Relaxed structures: amorphous SiO2/HfO2 with an oxide layer of 75% Sc and 25% Eu

Each slab has the added oxide between SiO2 below and HfO2 above. Learned potentials melted, quenched and relaxed it. DFT then relaxed only its middle, for up to 12 steps.

A slab (Eu2Hf24O108Sc6Si24), relaxed in r2SCAN:
164
Lattice="10.5 0 0 0 10.5 0 0 0 29" pbc="T T F"
O 2.17 0.05 5.398
O 4.675 0.869 5.424
O 9.89 1.242 5.358
O 7.197 1.579 5.601
O 4.207 8.718 5.76
O 5.341 3.475 5.879
Si 3.661 10.243 6.028
Si 0.76 0.581 6.051
Si 5.706 1.906 6.143
O 4.379 6.017 6.138
O 2.787 3.875 6.24
Si 8.631 1.666 6.351
Si 4.265 4.461 6.593
Si 4.683 7.5 6.75
O 0.191 9.733 6.758
O 8.65 3.185 6.94
O 0.354 4.46 6.909
O 1.183 1.843 6.976
O 6.298 7.531 7.012
Si 1.56 3.396 7.188
O 8.454 5.859 7.315
Si 9.352 4.511 7.544
O 8.646 0.603 7.593
O 3.704 10.429 7.653
O 5.608 1.663 7.76
Si 7.62 7.162 7.899
O 8.622 8.437 7.896
Si 9.533 9.768 7.9
O 3.813 7.754 8.106
O 4.452 4.374 8.217
Si 4.726 0.668 8.684
O 2.054 3.38 8.733
O 2.347 5.931 8.991
O 9.582 4.357 9.14
Si 3.126 4.518 9.139
O 7.043 6.845 9.377
Si 2.942 7.398 9.394
O 10.127 9.931 9.379
O 1.79 8.518 9.532
O 5.625 9.983 9.497
O 4.095 1.478 9.932
Si 0.748 9.392 10.384
O 3.443 4.314 10.699
Si 9.652 4.931 10.66
O 9.189 6.518 10.728
Si 7.712 7.223 10.811
O 3.744 7.269 10.778
O 7.639 8.882 10.913
O 1.414 0.212 11.05
Si 6.268 9.812 11.001
O 0.737 4.805 11.144
O 0.138 8.519 11.578
O 6.295 0.777 11.716
Si 2.12 4.201 11.663
O 8.692 4.158 11.677
Sc 4.494 1.639 11.828
O 2.133 2.602 11.915
O 6.831 6.61 12.038
Si 1.581 1.131 12.338
O 5.508 9.014 12.269
Sc 4.673 7.224 12.45
O 2.757 4.952 12.968
O 2.948 0.626 13.13
O 0.175 1.405 13.109
O 4.926 3.204 13.119
Eu 7.278 4.605 13.233
Si 0.045 8.253 13.161
O 0.551 6.7 13.433
Si 4.129 4.473 13.721
O 5.185 5.669 13.742
O 9.071 8.498 13.732
O 0.361 3.912 13.848
O 1.097 9.268 13.851
Si 10.039 2.516 14.101
O 8.426 2.764 14.166
O 3.482 7.763 14.213
Eu 7.112 9.157 14.187
Si 0.132 5.453 14.366
O 9.013 5.58 14.557
Hf 2.815 9.649 14.677
O 4.887 9.939 15.012
O 3.547 4.295 15.249
O 10.234 1.996 15.633
O 7.175 0.426 15.797
O 1.004 5.579 15.755
Sc 2.93 6.687 15.831
O 2.198 0.918 15.912
O 6.849 4.541 15.992
O 7.07 7.736 15.988
O 5.019 1.827 16.121
Si 5.6 0.33 16.159
Hf 3.254 2.611 16.23
Sc 8.095 2.61 16.229
Sc 8.219 6.044 16.309
O 2.223 8.576 16.349
O 9.371 4.103 17.238
Hf 0.608 1.281 17.322
O 4.578 6.539 17.424
O 1.601 3.138 17.517
O 9.923 6.825 17.62
O 10.459 9.934 17.638
O 5.234 10.023 17.577
O 9.016 1.491 17.719
O 4.134 3.487 17.819
Hf 5.816 4.677 17.781
O 2.016 6.471 17.816
Sc 6.158 8.053 17.789
Hf 0.633 4.93 17.877
Hf 1.017 8.283 17.954
O 7.036 3.268 18.281
O 7.239 6.173 18.27
O 2.475 1.019 18.597
O 7.815 8.682 18.869
Hf 8.704 2.867 19.248
O 2.53 8.564 19.201
Hf 3.929 10.159 19.212
Hf 8.937 10.366 19.203
Hf 3.522 6.525 19.257
Hf 8.821 6.924 19.306
Hf 3.112 2.88 19.383
O 2.279 4.759 19.491
O 9.94 4.97 19.622
O 5 8.31 19.633
O 10.425 1.487 19.652
O 5.011 5.103 19.685
O 10.248 8.39 19.718
O 4.667 1.455 19.769
O 7.744 1.256 19.852
O 3.818 3.16 21.327
O 9.069 3.153 21.323
O 3.811 6.669 21.331
O 9.063 6.663 21.323
O 3.809 10.167 21.328
O 9.059 10.164 21.321
O 1.096 3.161 21.515
O 6.346 3.162 21.515
O 1.089 6.663 21.522
O 6.338 6.664 21.524
O 1.087 10.164 21.522
O 6.337 10.162 21.523
Hf 5.224 1.413 21.81
Hf 10.474 1.413 21.807
Hf 5.229 4.911 21.811
Hf 10.48 4.909 21.806
Hf 5.222 8.415 21.816
Hf 10.474 8.414 21.808
Hf 2.562 3.161 22.909
Hf 7.813 3.158 22.906
Hf 2.56 6.663 22.913
Hf 7.812 6.661 22.908
Hf 2.558 10.164 22.912
Hf 7.81 10.162 22.908
O 1.41 1.417 23.337
O 3.853 1.414 23.284
O 6.662 1.415 23.336
O 9.103 1.408 23.281
O 1.416 4.911 23.335
O 3.856 4.912 23.28
O 6.668 4.909 23.336
O 9.107 4.908 23.274
O 1.411 8.414 23.335
O 3.851 8.419 23.288
O 6.663 8.412 23.338
O 9.103 8.413 23.278

A slab (Eu2Hf24O108Sc6Si24), relaxed in r2SCAN:
164
Lattice="10.5 0 0 0 10.5 0 0 0 29" pbc="T T F"
O 2.688 8.373 5.311
O 8.114 7.74 5.408
O 5.634 8.903 5.35
O 8.917 5.226 5.643
O 0.233 7.231 5.632
O 9.83 2.774 5.855
O 2.514 5.866 5.981
Si 4.132 8.754 6.013
O 1.936 1.716 6.131
O 7.098 3.295 6.059
Si 9.237 6.753 6.071
Si 1.753 7.309 6.158
Si 7.04 8.724 6.155
O 4.581 2.198 6.32
O 4.945 4.82 6.301
Si 8.638 3.799 6.356
O 7.721 10.191 6.374
O 3.812 10.216 6.62
O 10.269 0.332 6.727
Si 0.407 1.832 6.682
Si 5.612 3.394 6.724
Si 3.354 1.25 6.832
Si 3.883 5.871 6.876
O 4.424 7.41 6.901
Si 8.854 0.055 7.486
O 9.16 6.843 7.694
O 6.888 8.104 7.676
O 1.863 7.658 7.778
O 8.757 3.938 7.983
O 0.353 2.418 8.221
O 8.46 1.379 8.336
O 5.71 3.415 8.329
O 3.043 1.366 8.4
O 3.432 5.638 8.431
Si 8.254 7.881 8.548
O 9.001 9.326 8.531
Si 9.342 2.672 8.814
Si 2.546 6.866 9.056
Si 5.756 3.231 9.891
O 1.42 6.121 9.915
O 3.432 7.943 9.881
Si 3.159 1.348 10.004
O 7.905 7.538 10.082
O 4.316 2.512 10.448
O 9.197 2.905 10.371
O 5.927 4.72 10.458
O 3.894 10.49 10.533
O 1.754 1.603 10.74
O 6.811 2.265 10.682
Si 4.139 8.92 10.943
O 5.737 8.677 11.017
Si 0.685 6.542 11.296
O 0.723 8.132 11.407
Si 7.108 7.902 11.463
O 9.78 5.845 11.588
Si 8.331 2.187 11.667
O 9.639 1.039 11.822
Si 5.724 5.253 11.97
O 4.203 5.836 11.992
Si 0.718 1.644 12.052
O 6.727 6.5 12.238
Sc 5.302 1.947 12.375
O 3.546 8.707 12.432
O 1.602 5.79 12.497
O 7.925 8.842 12.509
O 7.187 1.282 12.807
O 0.733 3.056 12.765
O 8.512 3.387 12.761
Eu 10.173 9.249 12.864
O 1.27 0.434 13.009
O 5.833 3.962 12.969
Sc 10.08 4.676 13.139
Si 3.07 5.622 13.119
O 4.267 0.993 13.609
O 3.282 4.232 13.863
Si 3.696 8.399 14.012
Sc 7.157 10.26 14.233
O 3.305 6.81 14.256
O 10.422 7.116 14.289
O 9.164 0.044 14.584
Sc 2.545 0.636 14.569
Eu 7.263 3.447 14.674
O 5.095 8.834 14.67
O 8.84 5.003 14.785
O 2.419 9.046 14.819
Hf 8.703 6.947 15.434
O 7.607 8.674 15.484
O 6.899 1.337 15.636
Sc 1.347 7.449 15.733
O 2.681 2.218 15.758
Hf 3.446 3.993 15.806
O 6.703 6.284 15.803
O 0.785 0.593 16.039
Si 9.899 10.24 15.999
O 1.803 5.275 16.064
O 10.189 8.656 16.176
O 5.392 4.047 16.388
Sc 5.979 8.172 16.43
O 3.451 0.156 17.325
O 8.95 0.228 17.282
O 8.76 6.322 17.313
O 7.952 3.371 17.518
O 3.534 6.644 17.483
Hf 7.133 1.245 17.573
Hf 1.892 1.378 17.63
Hf 6.88 5.243 17.556
O 2.835 3.524 17.822
O 6.108 9.995 17.835
O 0.823 7.148 17.936
Hf 1.899 5.465 18.056
O 6.243 7.17 18.214
O 0.214 2.153 18.514
O 1.105 10.251 18.633
O 5.591 1.868 18.739
Hf 4.447 10.462 18.943
Hf 9.667 6.782 19.026
Hf 9.338 3.418 19.083
O 0.242 4.913 19.058
O 5.583 4.884 19.052
Hf 4.552 6.812 19.145
Hf 4.334 3.345 19.167
Hf 9.824 10.491 19.157
O 8.97 8.655 19.5
O 3.155 1.593 19.589
O 8.37 1.568 19.564
O 8.287 5.216 19.577
O 3.752 8.647 19.558
O 3.159 5.227 19.682
O 4.416 3.4 21.238
O 9.667 3.392 21.24
O 4.422 6.892 21.238
O 9.671 6.895 21.237
O 4.421 10.39 21.241
O 9.67 10.392 21.24
O 1.891 3.393 21.435
O 7.141 3.394 21.434
O 1.897 6.895 21.43
O 7.146 6.895 21.437
O 1.895 10.394 21.435
O 7.145 10.392 21.431
Hf 3.007 1.644 21.724
Hf 8.259 1.644 21.724
Hf 3.01 5.144 21.722
Hf 8.258 5.144 21.723
Hf 3.014 8.645 21.724
Hf 8.263 8.644 21.725
Hf 0.421 3.392 22.824
Hf 5.671 3.394 22.821
Hf 0.428 6.893 22.819
Hf 5.675 6.893 22.824
Hf 0.425 10.391 22.823
Hf 5.678 10.392 22.822
O 4.381 1.649 23.193
O 6.821 1.642 23.247
O 9.63 1.644 23.197
O 1.572 5.144 23.245
O 4.378 5.147 23.198
O 6.82 5.142 23.248
O 9.631 5.146 23.194
O 1.578 8.642 23.247
O 4.386 8.643 23.198
O 6.827 8.645 23.249
O 9.637 8.645 23.197
O 1.571 1.642 23.251

A slab (Eu2Hf24O108Sc6Si24), relaxed in r2SCAN:
164
Lattice="10.5 0 0 0 10.5 0 0 0 29" pbc="T T F"
O 8.064 9.692 5.263
O 6.904 7.275 5.504
O 8.141 2.042 5.704
O 1.685 6.778 5.774
O 9.667 7.594 5.778
O 1.143 9.414 5.768
O 4.306 6.373 5.9
Si 8.178 8.204 5.968
O 1.596 1.596 6.081
O 2.412 4.269 6.142
Si 8.206 0.493 6.258
Si 0.683 7.931 6.302
Si 2.838 5.842 6.427
O 10.346 3.455 6.456
Si 0.858 0.258 6.649
Si 5.647 7.048 6.556
Si 1.409 3.101 6.715
O 9.749 0.4 6.772
Si 8.802 3.103 6.781
O 8.108 4.556 6.955
O 5.395 8.51 7.285
O 6.993 0.261 7.352
O 7.948 8.412 7.588
O 6.148 6.028 7.704
O 0.767 7.976 7.932
O 2.857 6.079 8.021
Si 6.639 9.309 8.021
O 8.52 2.298 8.177
O 1.36 10.481 8.172
O 1.627 2.932 8.302
Si 7.375 5.182 8.273
O 8.539 6.125 9.005
Si 0.899 9.18 9.023
O 6.852 3.969 9.207
Si 7.461 2.482 9.414
Si 2.273 5.881 9.544
O 6.173 1.529 9.626
O 6.62 9.276 9.601
O 3.592 1.905 9.682
Si 2.344 2.903 9.742
O 0.658 6.107 9.707
O 9.98 8.589 9.75
O 2.83 4.418 9.931
Si 9.711 6.942 9.864
O 1.987 9.105 10.211
Si 4.854 1.505 10.607
O 8.313 2.442 10.768
O 3.041 6.656 10.8
O 4.615 10.372 10.903
O 1.451 2.578 11.062
Si 5.974 9.432 11.062
O 9.111 6.781 11.359
O 5.276 8.009 11.452
Sc 3.212 8.7 11.656
O 9.963 4.04 11.931
O 5.016 2.306 11.962
Si 8.431 3.502 11.974
O 7.254 4.643 11.991
Sc 6.285 6.366 12.245
O 6.936 10.045 12.16
Si 0.95 3.506 12.318
O 1.849 4.873 12.439
Si 3.036 5.977 12.404
O 4.545 5.492 12.748
Si 9.102 7.181 12.935
O 2.513 7.37 13.088
O 7.547 7.591 13.237
O 10.256 8.261 13.282
O 8.191 2.787 13.404
O 0.957 2.759 13.742
Eu 5.939 3.132 13.789
O 9.552 5.907 13.836
O 4.559 9.728 13.799
Hf 6.675 9.831 14.146
O 2.013 10.26 14.546
Sc 0.93 6.398 14.663
Sc 0.142 9.509 14.723
O 8.675 10.383 14.71
Sc 9.017 4.106 14.842
O 2.64 5.419 14.915
O 6.277 1.099 15.065
Si 3.546 9.927 15.065
O 7.156 4.648 15.179
O 4.671 3.8 15.577
O 6.459 8.582 15.629
Eu 1.76 2.011 15.652
O 3.817 0.853 15.902
O 8.986 2.458 15.949
O 0.156 4.839 15.921
O 0.508 7.959 15.917
Si 8.825 0.898 15.995
Si 3.512 4.841 16.093
O 3.766 8.708 16.122
O 10.442 0.479 16.351
Sc 6.173 4.648 16.854
O 4.403 5.946 16.94
Hf 5.616 1.04 17.066
O 2.64 3.828 17.065
Hf 5.359 7.918 17.084
O 7.789 0.405 17.167
O 6.449 2.774 17.644
O 6.861 6.446 17.585
O 1.848 6.284 17.715
O 1.865 9.78 17.842
O 0.945 2.496 17.883
Hf 0.455 4.654 17.851
Hf 0.695 7.986 17.945
O 5.701 9.75 18.057
Hf 0.346 0.641 18.437
O 9.075 4.178 18.43
O 4.028 1.248 18.529
O 9.91 6.511 18.453
O 9.722 9.322 18.504
O 4.207 7.908 18.922
Hf 2.906 2.891 19.086
Hf 8.064 6.189 19.143
Hf 7.828 9.937 19.089
Hf 7.841 2.778 19.176
O 4.145 4.415 19.219
Hf 3.192 6.166 19.198
Hf 3.328 9.795 19.171
O 9.21 1.239 19.304
O 1.606 4.535 19.637
O 7.288 8.053 19.644
O 1.834 0.975 19.75
O 6.751 1.051 19.704
O 6.959 4.569 19.715
O 1.795 8.048 19.696
O 2.911 2.804 21.287
O 8.167 2.801 21.295
O 2.915 6.3 21.286
O 8.166 6.294 21.291
O 2.911 9.798 21.286
O 8.16 9.804 21.293
O 0.387 2.804 21.491
O 5.636 2.8 21.48
O 0.388 6.304 21.483
O 5.639 6.3 21.488
O 0.381 9.801 21.478
O 5.635 9.803 21.488
Hf 1.497 1.05 21.767
Hf 6.751 1.053 21.778
Hf 6.753 4.55 21.774
Hf 1.502 4.555 21.772
Hf 1.501 8.054 21.768
Hf 6.749 8.052 21.774
Hf 4.163 2.8 22.87
Hf 9.415 2.801 22.881
Hf 4.163 6.299 22.874
Hf 9.416 6.301 22.876
Hf 4.16 9.8 22.873
Hf 9.415 9.8 22.875
O 2.864 1.05 23.239
O 2.865 4.556 23.249
O 2.868 8.053 23.243
O 8.12 8.05 23.245
O 0.059 1.046 23.294
O 5.306 1.055 23.299
O 8.117 1.055 23.254
O 5.308 4.546 23.294
O 0.061 4.556 23.299
O 8.118 4.55 23.253
O 5.309 8.05 23.299
O 0.062 8.053 23.296

A slab (Eu2Hf24O108Sc6Si24), relaxed in r2SCAN:
164
Lattice="10.5 0 0 0 10.5 0 0 0 29" pbc="T T F"
O 3.106 8.949 5.366
O 0.48 10.253 5.395
O 5.95 8.423 5.518
O 4.925 0.256 5.847
Si 4.584 9.181 6.044
O 8.492 9.428 5.954
O 8.967 1.576 6.096
Si 1.683 9.349 6.089
O 7.892 6.78 6.192
Si 9.61 0.079 6.274
Si 7.364 8.308 6.362
O 0.907 7.991 6.483
O 6.48 2.259 6.61
O 8.209 4.13 6.786
O 10.202 5.732 6.905
Si 8.014 2.541 7.018
Si 5.309 1.259 7.051
Si 8.597 5.654 7.136
O 3.987 2.076 7.42
O 2.145 10.183 7.401
Si 0.682 6.831 7.561
O 4.511 8.769 7.638
O 10.131 0.107 7.831
O 2.105 6.207 7.933
O 7.072 8.589 7.945
O 5.833 0.377 8.314
Si 1.116 0.447 8.395
O 1.533 2.036 8.379
O 8.243 2.182 8.59
Si 3.064 2.583 8.618
Si 5.747 9.278 8.584
O 3.358 4.165 8.685
O 8.265 6.064 8.686
O 0.012 7.313 8.966
Si 2.675 5.5 9.252
Si 9.486 6.158 9.722
O 3.956 6.425 9.712
Si 8.782 2.998 9.946
O 9.561 4.487 9.917
O 1.205 10.397 9.947
O 3.576 1.85 9.953
O 5.406 8.731 10.067
O 1.668 5.374 10.521
O 9.955 2.11 10.625
Si 4.209 7.737 10.59
O 2.812 8.514 10.684
O 7.545 2.948 10.995
O 9.257 6.904 11.111
Si 1.759 9.612 11.24
Sc 3.648 2.265 11.787
O 1.588 3.128 11.901
O 3.715 4.29 11.919
Si 2.187 4.689 11.935
Si 0.164 2.324 12.05
O 4.65 7.319 12.101
O 2.737 0.067 12.244
O 0.714 8.799 12.209
O 5.444 2.054 12.434
Si 7.006 2.387 12.431
O 7.147 6.444 12.44
Si 8.48 7.372 12.43
O 8.071 8.913 12.656
O 0.345 0.931 12.768
O 7.686 1.036 13.011
O 9.908 3.349 13.083
O 1.673 5.67 13.144
Si 5.72 6.731 13.133
O 7.293 3.636 13.477
O 9.475 7.072 13.699
Hf 1.044 7.454 13.682
Sc 6.519 9.742 13.738
Si 3.083 10.109 13.807
O 5.281 5.375 13.928
O 4.675 10.289 13.993
Eu 9.388 10.495 14.042
O 2.607 8.607 14.141
O 5.904 7.758 14.383
Si 6.32 4.258 14.567
Si 10.284 3.293 14.661
O 2.672 0.782 14.853
O 1.388 3.219 15.088
O 9.809 1.9 15.341
O 5.521 3.195 15.406
O 9.953 4.67 15.389
O 7.156 10.201 15.506
O 0.454 10.037 15.583
O 7.102 5.211 15.695
Sc 8.95 6.353 15.681
O 0.645 7.065 15.67
Eu 4.755 1.281 15.827
Sc 1.581 5.125 16.012
Sc 5.116 6.459 15.998
O 3.553 5.293 16.1
Hf 1.229 1.406 16.227
O 8.874 8.121 16.59
O 3.019 2.304 17.074
Hf 0.31 8.764 17.108
O 5.16 7.972 17.374
Sc 7.422 9.403 17.405
O 8.818 5.645 17.644
O 2.192 7.811 17.627
O 5.219 0.087 17.68
O 2.009 10.387 17.66
O 5.493 5.444 17.784
O 9.221 10.233 17.811
Hf 7.309 4.316 17.911
Hf 3.819 4.056 18.03
O 1.891 4.932 17.964
O 0.49 2.026 18.059
O 5.687 2.919 18.086
Hf 3.655 9.148 18.149
O 8.37 2.823 18.432
O 0.09 7.88 18.964
O 7.288 7.889 19.039
Hf 9.196 1.185 19.134
Hf 2.025 1.361 19.207
Hf 1.884 6.518 19.246
Hf 5.377 1.361 19.281
Hf 9.021 6.721 19.307
Hf 5.529 6.844 19.273
O 3.603 2.651 19.529
O 7.218 0.441 19.604
O 3.817 7.91 19.644
O 3.707 0.089 19.711
O 7.216 5.322 19.709
O 3.753 5.393 19.676
O 0.185 5.523 19.838
O 0.376 0.293 19.869
O 1.993 1.349 21.375
O 5.494 1.348 21.378
O 8.994 1.349 21.378
O 1.995 6.601 21.384
O 5.494 6.596 21.381
O 8.998 6.601 21.381
O 1.998 4.073 21.573
O 5.496 4.07 21.575
O 8.997 4.073 21.578
O 1.997 9.321 21.576
O 5.497 9.32 21.573
O 8.996 9.321 21.575
Hf 0.247 5.188 21.866
Hf 3.747 5.187 21.864
Hf 7.247 5.185 21.863
Hf 0.245 10.436 21.859
Hf 3.748 10.434 21.858
Hf 7.248 10.436 21.862
Hf 1.996 2.598 22.961
Hf 5.496 2.598 22.964
Hf 8.996 2.598 22.964
Hf 5.496 7.849 22.965
Hf 8.996 7.849 22.966
Hf 1.995 7.85 22.969
O 0.246 1.303 23.331
O 3.746 1.302 23.329
O 7.247 1.302 23.336
O 0.245 6.554 23.34
O 3.748 6.553 23.337
O 7.247 6.553 23.334
O 0.249 3.743 23.388
O 3.746 3.744 23.389
O 7.245 3.743 23.39
O 0.245 8.997 23.388
O 3.747 8.995 23.389
O 7.245 8.994 23.389

A slab (Eu2Hf24O108Sc6Si24), relaxed in r2SCAN:
164
Lattice="10.5 0 0 0 10.5 0 0 0 29" pbc="T T F"
O 5.563 3.87 5.306
O 8.309 4.967 5.32
O 2.836 3.386 5.54
O 0.028 6.51 5.58
O 0.514 9.245 5.696
O 0.252 3.848 5.804
O 1.137 1.319 5.998
Si 7.028 4.199 6.008
Si 9.777 5.136 6.042
O 6.629 0.207 6.2
O 9.182 0.542 6.219
O 7.637 2.713 6.216
Si 4.324 3.213 6.182
O 4.456 1.588 6.311
Si 1.472 2.885 6.277
Si 0.607 7.782 6.41
O 4.326 9.26 6.36
Si 0.201 0.11 6.531
Si 7.81 1.194 6.716
O 2.194 7.564 6.728
Si 5.103 0.162 6.752
O 6.644 5.121 7.303
Si 3.623 8.075 7.299
O 4.559 6.758 7.512
O 4.365 4.037 7.605
O 9.522 5.233 7.629
O 10.154 7.907 7.733
O 1.792 2.909 7.868
Si 5.218 5.362 8.071
O 0.399 10.289 8.152
O 7.838 1.337 8.318
O 5.194 0.178 8.36
O 3.38 8.829 8.724
Si 10.381 8.952 8.965
Si 9.356 4.672 9.13
O 8.784 9.473 9.226
O 10.261 3.331 9.277
Si 1.383 3.284 9.372
Si 4.546 9.719 9.494
Si 8.342 0.505 9.692
O 7.865 4.327 9.674
O 5.366 5.276 9.657
O 1.813 4.673 10.14
O 2.068 2.056 10.24
O 9.965 5.785 10.153
O 7.33 6.823 10.289
O 5.693 8.879 10.254
Si 6.806 5.304 10.403
O 0.606 8.825 10.38
O 3.721 0.131 10.55
O 9.704 0.983 10.511
O 7.123 0.712 10.744
Sc 0.817 0.212 11.115
Si 3.29 1.536 11.238
Si 0.65 5.293 11.184
Si 6.819 8.109 11.163
O 8.127 8.763 11.809
O 4.515 2.331 11.875
O 0.153 3.959 11.997
O 6.528 4.918 11.96
O 0.811 6.492 12.218
Sc 6.33 1.355 12.397
O 5.927 7.491 12.402
Sc 9.86 7.943 12.45
O 2.343 1.091 12.493
O 0.384 9.715 12.939
Si 5.874 6.017 13.026
O 4.287 5.677 13.218
O 2.39 3.563 13.626
O 7.603 2.008 13.796
Hf 0.198 3.39 13.835
O 5.123 0.61 13.866
Hf 3.601 1.68 14.174
Si 3.558 4.592 14.154
O 9.105 7.495 14.225
Si 0.656 10.433 14.336
O 10.412 1.461 14.382
O 6.745 5.78 14.364
O 4.756 3.512 14.542
O 9.128 4.375 14.469
Sc 6.907 3.634 14.801
O 2.136 0.329 14.885
O 2.788 5.435 15.331
Hf 8.691 6.084 15.47
O 10.385 9.835 15.629
Eu 8.42 0.77 15.689
O 0.862 3.631 15.798
Si 1.447 5.105 16.205
O 0.233 6.163 16.168
O 3.199 2.228 16.298
O 6.91 2.186 16.361
Sc 1.277 1.443 16.482
O 7.438 4.741 16.508
O 8.553 7.029 17.45
Eu 0.02 8.416 17.508
O 9.727 1.674 17.558
O 8.434 9.791 17.612
O 2.091 4.89 17.704
O 1.793 10.318 17.698
Hf 7.121 3.4 17.903
O 5.244 7.136 17.862
O 2.024 7.507 17.881
O 5.292 9.731 17.888
Hf 3.435 3.274 18.023
O 5.219 4.167 17.965
Sc 6.986 8.326 18.18
O 1.455 2.488 18.346
O 9.095 3.966 18.326
Hf 3.71 8.383 18.322
Si 10.368 2.979 18.799
O 7.054 1.629 19.079
O 3.768 1.674 19.169
Hf 8.806 0.415 19.285
Hf 8.783 5.833 19.329
Hf 5.408 0.48 19.396
Hf 1.729 0.656 19.446
Hf 5.317 5.748 19.381
Hf 1.831 5.992 19.42
O 10.478 6.862 19.387
O 7.098 6.91 19.625
O 0.045 9.753 19.677
O 0.335 4.31 19.822
O 7.022 4.44 19.8
O 3.474 4.461 19.822
O 3.627 6.999 19.785
O 3.476 9.732 19.843
O 10.29 1.782 19.936
O 7.092 9.671 19.861
O 1.795 0.322 21.467
O 5.3 0.319 21.466
O 8.799 0.323 21.468
O 1.804 5.572 21.48
O 5.303 5.571 21.48
O 8.806 5.576 21.487
O 1.799 3.045 21.672
O 5.302 3.044 21.669
O 8.802 3.049 21.675
O 1.804 8.292 21.664
O 5.302 8.29 21.665
O 8.803 8.295 21.673
Hf 0.054 9.411 21.949
Hf 3.553 9.409 21.947
Hf 0.052 4.163 21.968
Hf 3.552 4.16 21.961
Hf 7.052 4.163 21.966
Hf 7.051 9.408 21.951
Hf 1.799 1.57 23.055
Hf 5.3 1.57 23.054
Hf 8.799 1.57 23.056
Hf 1.805 6.826 23.062
Hf 5.303 6.824 23.063
Hf 8.805 6.827 23.069
O 0.047 0.275 23.424
O 3.55 0.277 23.419
O 7.049 0.276 23.423
O 0.06 5.53 23.444
O 3.555 5.529 23.435
O 7.053 5.529 23.441
O 0.05 2.717 23.49
O 3.55 2.718 23.484
O 7.049 2.717 23.488
O 0.057 7.973 23.483
O 3.553 7.974 23.483
O 7.051 7.972 23.484

A slab (Eu2Hf24O108Sc6Si24), relaxed in r2SCAN:
164
Lattice="10.5 0 0 0 10.5 0 0 0 29" pbc="T T F"
O 8.124 0.929 5.235
O 9.106 3.44 5.436
O 7.974 6.078 5.379
O 5.513 0.102 5.548
O 0.269 1.223 5.507
O 7.489 8.835 5.452
Si 9.298 1.867 5.873
Si 7.098 10.354 5.897
O 2.879 0.58 6.047
O 4.642 2.486 6.14
Si 7.268 7.373 6.133
Si 8.251 4.642 6.157
O 5.643 7.14 6.172
O 1.047 9.253 6.312
Si 1.318 0.357 6.428
Si 4.408 0.924 6.432
O 6.774 4.021 6.357
O 4.247 4.987 6.394
O 2.831 7.26 6.491
Si 5.257 3.793 6.826
Si 4.265 6.544 6.814
Si 1.547 7.996 7.218
O 7.22 0.104 7.509
O 9.171 1.807 7.493
O 9.016 5.047 7.547
O 0.276 7.023 7.501
O 8.074 7.434 7.566
O 4.71 0.629 8.022
O 1.049 0.831 7.964
Si 9.333 6.546 8.121
O 5.75 8.758 8.325
O 5.366 3.629 8.439
O 4.401 6.579 8.436
Si 10.263 1.562 8.646
O 2.059 8.61 8.625
Si 6.03 10.327 8.562
O 2.837 3.448 8.999
O 0.129 2.989 9.316
Si 4.981 7.769 9.377
Si 4.389 3.547 9.697
O 9.592 6.294 9.739
O 9.754 0.524 9.754
O 6.373 0.201 10.066
Si 1.55 3.373 10.088
Si 2.249 8.6 10.2
O 6.036 7.117 10.394
O 3.867 8.491 10.356
O 4.922 2.309 10.593
O 4.648 4.862 10.647
O 1.515 7.262 10.72
O 9.716 8.569 10.748
O 1.461 9.866 10.85
O 7.666 2.353 10.883
Si 10.319 10.054 10.914
Si 6.304 1.526 11.024
Sc 8.912 3.854 10.987
O 1.026 4.594 10.973
Si 10.398 7.099 10.982
O 1.825 2.137 11.106
O 7.367 5.014 11.178
Si 5.955 5.705 11.164
O 9.812 0.188 12.288
O 3.486 0.675 12.422
O 10.313 6.572 12.5
O 6.134 0.98 12.555
Si 2.377 1.818 12.606
O 5.604 6.121 12.76
O 9.448 3.576 12.876
Eu 0.9 4.625 13.228
Si 4.807 0.373 13.328
O 2.861 3.217 13.296
O 4.928 9.278 13.419
O 1.177 1.369 13.614
O 5.909 3.512 13.632
Si 10.398 0.356 13.796
Sc 4.438 7.539 13.925
Si 5.987 5.066 13.998
O 2.53 6.856 14.309
O 0.469 9.418 14.284
Eu 8.035 2.739 14.362
O 7.433 5.378 14.599
O 9.265 0.991 14.723
O 4.591 1.149 14.719
Sc 4.23 3.074 14.921
Hf 0.64 7.563 14.868
O 4.702 5.336 14.954
O 10.48 5.662 14.986
O 4.956 7.736 15.873
Sc 8.771 5.753 15.959
O 2.537 4.041 16.142
O 9.491 7.706 16.141
Sc 3.301 6.13 16.209
O 8.951 3.649 16.327
O 5.66 3.057 16.418
O 1.707 7.62 16.609
O 7.323 6.943 17.57
Hf 5.634 8.214 17.648
Sc 8.956 8.485 17.817
O 7.197 9.608 17.918
Hf 2.14 3.65 18.021
O 0.366 4.857 17.985
O 3.952 4.856 18.019
O 3.778 7.311 18.012
O 3.977 9.808 17.981
O 0.342 9.62 18.057
Hf 5.477 3.416 18.24
Hf 9.318 3.411 18.212
Hf 2.23 8.706 18.181
O 7.387 4.288 18.34
O 0.691 2.256 18.476
O 3.544 2.32 18.609
O 8.83 1.608 18.973
O 5.904 1.696 19.206
O 9.215 7.081 19.312
Hf 0.182 0.53 19.434
Hf 7.386 5.959 19.442
Hf 7.333 0.326 19.516
Hf 4.08 0.6 19.488
O 5.72 7.159 19.509
Hf 0.366 5.993 19.631
Hf 3.937 6.081 19.61
O 1.898 7.326 19.616
O 2.139 10.238 19.879
O 9.236 4.596 20.034
O 2.155 4.699 19.958
O 9.097 9.837 20.041
O 5.538 4.705 20.052
O 5.602 9.857 20.102
O 0.373 0.586 21.656
O 3.873 0.593 21.652
O 7.373 0.593 21.655
O 0.377 5.836 21.66
O 3.874 5.844 21.657
O 7.373 5.845 21.66
O 7.377 3.319 21.848
O 0.374 8.56 21.841
O 0.375 3.31 21.85
O 3.874 3.318 21.853
O 3.875 8.567 21.855
O 7.373 8.567 21.853
Hf 2.124 4.431 22.142
Hf 5.625 4.436 22.138
Hf 9.127 4.434 22.141
Hf 2.123 9.68 22.134
Hf 5.623 9.683 22.14
Hf 9.125 9.682 22.135
Hf 0.373 1.842 23.241
Hf 3.873 1.845 23.238
Hf 7.374 1.849 23.237
Hf 0.374 7.097 23.239
Hf 3.873 7.095 23.244
Hf 7.373 7.099 23.244
O 2.122 0.55 23.606
O 5.621 0.555 23.609
O 9.123 0.552 23.608
O 2.127 5.803 23.614
O 5.622 5.804 23.612
O 9.124 5.805 23.613
O 2.122 2.992 23.671
O 5.626 2.995 23.663
O 9.124 2.994 23.668
O 2.119 8.245 23.665
O 5.624 8.246 23.672
O 9.127 8.247 23.664
